Relaxed crystal structures

SrZnFe(PO4)2 (P-1), relaxed in HSE06:
{"group": "P-1", "cell": {"a": 5.481, "b": 6.869, "c": 9.404, "alpha": 107.63, "beta": 105.5, "gamma": 98.19}, "sites": [["Sr", "2i", 0.1964, 0.2492, 0.4506], ["Zn", "2i", 0.3522, 0.2386, 0.8587], ["Fe", "2i", 0.0715, 0.7857, 0.9442], ["P", "2i", 0.1642, 0.6913, 0.2716], ["P", "2i", 0.4592, 0.7775, 0.8004], ["O", "2i", 0.0204, 0.3012, 0.8856], ["O", "2i", 0.1028, 0.8462, 0.4036], ["O", "2i", 0.0986, 0.4659, 0.2681], ["O", "2i", 0.2619, 0.921, 0.807], ["O", "2i", 0.2576, 0.0863, 0.1366], ["O", "2i", 0.3954, 0.6302, 0.6327], ["O", "2i", 0.4247, 0.6643, 0.9172], ["O", "2i", 0.4529, 0.7559, 0.2851]]}

Sr3Fe2O6 (I4/mmm), relaxed in HSE06:
{"group": "I4/mmm", "cell": {"a": 3.891, "c": 20.013}, "sites": [["Sr", "2a", 0, 0, 0], ["Sr", "4e", 0, 0, 0.1804], ["Fe", "4e", 0, 0, 0.3971], ["O", "4e", 0, 0, 0.3034], ["O", "8g", 0, 0.5, 0.0845]]}

FeO (C2/m), relaxed in HSE06:
{"group": "C2/m", "cell": {"a": 5.314, "b": 3.102, "c": 5.222, "beta": 108.55}, "sites": [["Fe", "2a", 0, 0, 0], ["Fe", "2d", 0, 0.5, 0.5], ["O", "4i", 0.2258, 0, 0.75]]}

Fe3(PO4)2 (P21/c), relaxed in HSE06:
{"group": "P2_1/c", "cell": {"a": 6.048, "b": 4.801, "c": 10.477, "beta": 90.62}, "sites": [["Fe", "2a", 0, 0, 0], ["Fe", "4e", 0.2666, 0.0158, 0.716], ["P", "4e", 0.2353, 0.5647, 0.8983], ["O", "4e", 0.0254, 0.7096, 0.8389], ["O", "4e", 0.2179, 0.2468, 0.8951], ["O", "4e", 0.2474, 0.6796, 0.0347], ["O", "4e", 0.4248, 0.6712, 0.815]]}

Sr2Fe2O5 (Fmmm), relaxed in HSE06:
{"group": "Fmmm", "cell": {"a": 7.818, "b": 8.02, "c": 15.643}, "sites": [["Sr", "16m", 0, 0.2334, 0.1429], ["Fe", "8d", 0.25, 0, 0.25], ["Fe", "8g", 0.3208, 0, 0], ["O", "8f", 0.25, 0.25, 0.25], ["O", "8h", 0, 0.3348, 0], ["O", "8i", 0, 0, 0.2579], ["O", "16n", 0.227, 0, 0.109]]}

FePO4 (Cmcm), relaxed in HSE06:
{"group": "Cmcm", "cell": {"a": 5.218, "b": 7.828, "c": 6.389}, "sites": [["Fe", "4a", 0, 0, 0], ["P", "4c", 0, 0.3468, 0.25], ["O", "8f", 0, 0.2392, 0.0533], ["O", "8g", 0.2433, 0.4629, 0.25]]}

Fe2P2O7 (P-1), relaxed in HSE06:
{"group": "P-1", "cell": {"a": 4.559, "b": 5.183, "c": 5.687, "alpha": 102.6, "beta": 99.7, "gamma": 99.88}, "sites": [["Fe", "2i", 0.4734, 0.3343, 0.7092], ["P", "2i", 0.0898, 0.7912, 0.7923], ["O", "1a", 0, 0, 0], ["O", "2i", 0.2125, 0.3811, 0.3672], ["O", "2i", 0.2707, 0.9521, 0.6525], ["O", "2i", 0.2776, 0.6248, 0.92]]}

SrFe2(P2O7)2 (P-1), relaxed in HSE06:
{"group": "P-1", "cell": {"a": 4.833, "b": 7.117, "c": 7.919, "alpha": 89.57, "beta": 87.21, "gamma": 73.57}, "sites": [["Sr", "1a", 0, 0, 0], ["Fe", "1b", 0, 0, 0.5], ["Fe", "1e", 0.5, 0.5, 0], ["P", "2i", 0.0246, 0.3835, 0.2468], ["P", "2i", 0.3839, 0.2274, 0.7041], ["O", "2i", 0.0827, 0.2016, 0.352], ["O", "2i", 0.1255, 0.6504, 0.9122], ["O", "2i", 0.1827, 0.096, 0.7084], ["O", "2i", 0.1979, 0.4425, 0.6518], ["O", "2i", 0.296, 0.4408, 0.2029], ["O", "2i", 0.3751, 0.8255, 0.428], ["O", "2i", 0.4849, 0.24, 0.8843]]}

Fe5(PO4)4 (P-1), relaxed in HSE06:
{"group": "P-1", "cell": {"a": 5.201, "b": 7.918, "c": 8.458, "alpha": 113.74, "beta": 87.56, "gamma": 102.07}, "sites": [["Fe", "1a", 0, 0, 0], ["Fe", "2i", 0.118, 0.231, 0.771], ["Fe", "2i", 0.345, 0.5993, 0.3206], ["P", "2i", 0.1492, 0.2266, 0.4283], ["P", "2i", 0.3783, 0.6996, 0.9846], ["O", "2i", 0.0628, 0.044, 0.2712], ["O", "2i", 0.0656, 0.7375, 0.4372], ["O", "2i", 0.2284, 0.6591, 0.1349], ["O", "2i", 0.2333, 0.8134, 0.9302], ["O", "2i", 0.234, 0.3919, 0.3768], ["O", "2i", 0.3715, 0.5043, 0.8326], ["O", "2i", 0.3338, 0.2072, 0.954], ["O", "2i", 0.3767, 0.2099, 0.5318]]}
